Relaxed structures: SrFeN2

The outermost plane of N on both faces of a (110) film of SrFeN2 was replaced by P or As. The film has 32 atoms in its cell. They relaxed, at the in-plane lattice that an earlier step gave it.

A (110) film of SrFeN2, about 9 Å thick (on the ordered crystal's own axes), relaxed in PBEsol:
32
Lattice="5.4489 0 0 -2.5216 9.3372 0 0 0 20.961" pbc="T T F"
Sr 1.142 1.739 6.518
N 3.805 2.082 6.897
N -1.362 6.54 6.969
Sr 1.268 6.75 7.287
Fe -1.457 8.142 7.303
N 2.558 8.978 7.357
N -0.152 9.061 7.833
Fe 3.819 0.612 7.962
Fe 4.292 2.827 8.421
N 0.546 3.211 8.426
N 3.114 3.928 8.97
Fe 1.515 4.171 9.499
N 4.069 1.353 9.622
Sr -1.423 6.214 9.553
N 1.214 6.002 9.734
Sr 1.186 1.092 9.953
Sr 1.336 8.45 11.008
N 1.308 3.54 11.227
N -1.547 8.189 11.339
Sr 3.945 3.328 11.408
Fe 1.007 5.371 11.462
N -0.592 5.614 11.991
N 1.976 6.331 12.535
Fe -1.771 6.715 12.54
Fe -1.297 8.93 12.999
N 2.674 0.482 13.128
N -0.036 0.564 13.604
Fe 3.979 1.4 13.658
Sr 1.254 2.792 13.674
N 3.884 3.002 13.992
N -1.284 7.46 14.064
Sr 1.379 7.803 14.443

A (110) film of SrFeN2, about 9 Å thick (on the ordered crystal's own axes), relaxed in r2SCAN:
32
Lattice="5.4489 0 0 -2.5216 9.3372 0 0 0 20.961" pbc="T T F"
Sr 1.138 1.744 6.453
N 3.82 2.069 6.871
N -1.395 6.527 6.906
Sr 1.257 6.631 7.222
Fe -1.485 8.125 7.234
N 2.492 8.884 7.314
N -0.173 9.04 7.739
Fe 3.801 0.594 7.913
Fe 4.294 2.844 8.385
N 0.543 3.256 8.383
N 3.148 3.959 8.989
Fe 1.531 4.171 9.476
N 4.057 1.328 9.578
Sr -1.428 6.263 9.553
N 1.214 5.996 9.741
Sr 1.187 1.102 9.947
Sr 1.335 8.441 11.014
N 1.308 3.546 11.22
Sr 3.95 3.28 11.408
N -1.535 8.214 11.383
Fe 0.991 5.371 11.485
N -0.627 5.583 11.972
N 1.978 6.286 12.578
Fe -1.772 6.699 12.576
Fe -1.28 8.948 13.048
N 2.694 0.503 13.222
N 0.03 0.658 13.647
Fe 4.007 1.418 13.727
Sr 1.265 2.911 13.739
N 3.917 3.015 14.055
N -1.298 7.473 14.09
Sr 1.384 7.799 14.508

A (110) film of SrFeN2, about 9 Å thick (on the ordered crystal's own axes), with P for the outermost N, relaxed in PBEsol:
32
Lattice="5.4489 0 0 -2.5216 9.3372 0 0 0 20.9219" pbc="T T F"
P -1.275 6.551 5.993
Sr 0.792 1.591 6.131
P 3.54 2.181 6.61
Sr 1.412 6.714 7.194
Fe -1.334 8.17 7.282
N 2.723 9.009 7.599
N 0.01 8.819 8.027
Fe 3.885 0.513 8.138
N 0.598 3.197 8.375
Fe 4.355 2.848 8.502
N 3.138 3.923 8.994
Fe 1.521 4.178 9.483
Sr -1.352 6.231 9.475
N 4.111 1.413 9.653
N 1.231 5.987 9.734
Sr 1.219 1.083 9.791
Sr 1.302 8.459 11.131
N 1.291 3.555 11.188
N -1.589 8.129 11.268
Sr 3.874 3.311 11.447
Fe 1.001 5.364 11.439
N -0.616 5.619 11.928
Fe 3.616 6.694 12.42
N 1.923 6.346 12.547
Fe -1.363 9.029 12.784
N 2.512 0.723 12.895
N 5.248 0.533 13.323
Fe 3.856 1.372 13.64
Sr 1.109 2.828 13.728
P -1.018 7.361 14.312
Sr 1.73 7.951 14.791
P 3.796 2.991 14.929

A (110) film of SrFeN2, about 9 Å thick (on the ordered crystal's own axes), with P for the outermost N, relaxed in r2SCAN:
32
Lattice="5.4489 0 0 -2.5216 9.3372 0 0 0 20.9219" pbc="T T F"
P -1.233 6.664 5.815
Sr 0.766 1.505 5.966
P 3.516 2.121 6.554
Sr 1.449 6.609 7.128
Fe -1.294 8.161 7.239
N 2.773 8.991 7.616
Fe 3.897 0.461 8.111
N 0.05 8.719 8.059
N 0.523 3.274 8.368
Fe 4.31 2.84 8.452
N 3.137 3.949 8.99
Fe 1.515 4.182 9.458
Sr -1.34 6.266 9.486
N 4.078 1.393 9.61
N 1.245 5.982 9.729
Sr 1.222 1.084 9.751
N 1.277 3.561 11.193
Sr 1.3 8.458 11.171
N -1.556 8.15 11.312
Sr 3.861 3.276 11.436
Fe 1.007 5.361 11.464
N -0.615 5.593 11.932
Fe -1.788 6.702 12.469
N 1.998 6.268 12.554
Fe -1.375 9.081 12.811
N 2.471 0.823 12.863
N 5.198 0.551 13.306
Fe 3.815 1.381 13.683
Sr 1.072 2.934 13.794
P -0.994 7.421 14.368
Sr 1.756 8.037 14.956
P 3.754 2.879 15.107

A (110) film of SrFeN2, about 9 Å thick (on the ordered crystal's own axes), with As for the outermost N, relaxed in PBEsol:
32
Lattice="5.4489 0 0 -2.5216 9.3372 0 0 0 20.9219" pbc="T T F"
As -1.192 6.746 5.663
Sr 0.598 1.177 5.782
As 3.356 2.032 6.508
Sr 1.487 6.638 7.182
Fe -1.252 8.146 7.329
N 2.798 8.959 7.702
Fe 3.92 0.41 8.217
N 0.089 8.648 8.186
N 0.411 3.358 8.433
Fe 4.255 2.821 8.476
N 3.072 3.942 8.949
Fe 1.477 4.233 9.454
Sr -1.317 6.212 9.506
Sr 1.233 1.135 9.703
N 4.069 1.415 9.651
N 1.259 6.014 9.746
N 1.262 3.528 11.176
Sr 1.289 8.407 11.219
N -1.548 8.127 11.271
Sr 3.839 3.33 11.416
Fe 1.044 5.309 11.468
N -0.55 5.601 11.973
Fe -1.733 6.721 12.446
N 2.111 6.185 12.489
N 2.432 0.895 12.736
Fe -1.398 9.133 12.705
N 5.173 0.583 13.22
Fe 3.774 1.397 13.593
Sr 1.035 2.904 13.74
As -0.834 7.511 14.413
Sr 1.924 8.365 15.14
As 3.714 2.796 15.259

A (110) film of SrFeN2, about 9 Å thick (on the ordered crystal's own axes), with As for the outermost N, relaxed in r2SCAN:
32
Lattice="5.4489 0 0 -2.5216 9.3372 0 0 0 20.9219" pbc="T T F"
As -1.172 6.841 5.535
Sr 0.615 1.019 5.58
As 3.375 1.978 6.416
Sr 1.506 6.532 7.097
Fe -1.227 8.131 7.298
N 2.826 8.934 7.691
Fe 3.915 0.364 8.152
N 0.115 8.556 8.204
Fe 4.191 2.819 8.423
N 0.302 3.467 8.463
N 3.054 3.974 8.94
Fe 1.458 4.259 9.43
Sr -1.312 6.236 9.521
N 4.04 1.395 9.576
Sr 1.227 1.144 9.676
N 1.273 6.024 9.758
N 1.249 3.518 11.164
Sr 1.295 8.398 11.246
N -1.518 8.147 11.346
Sr 3.834 3.306 11.401
Fe 1.064 5.283 11.492
N -0.533 5.569 11.982
N 2.22 6.075 12.458
Fe -1.67 6.723 12.499
N 2.407 0.986 12.718
Fe -1.394 9.178 12.77
N 5.145 0.608 13.231
Fe 3.748 1.411 13.624
Sr 1.015 3.01 13.825
As -0.854 7.565 14.506
Sr 1.906 8.524 15.341
As 3.693 2.701 15.387
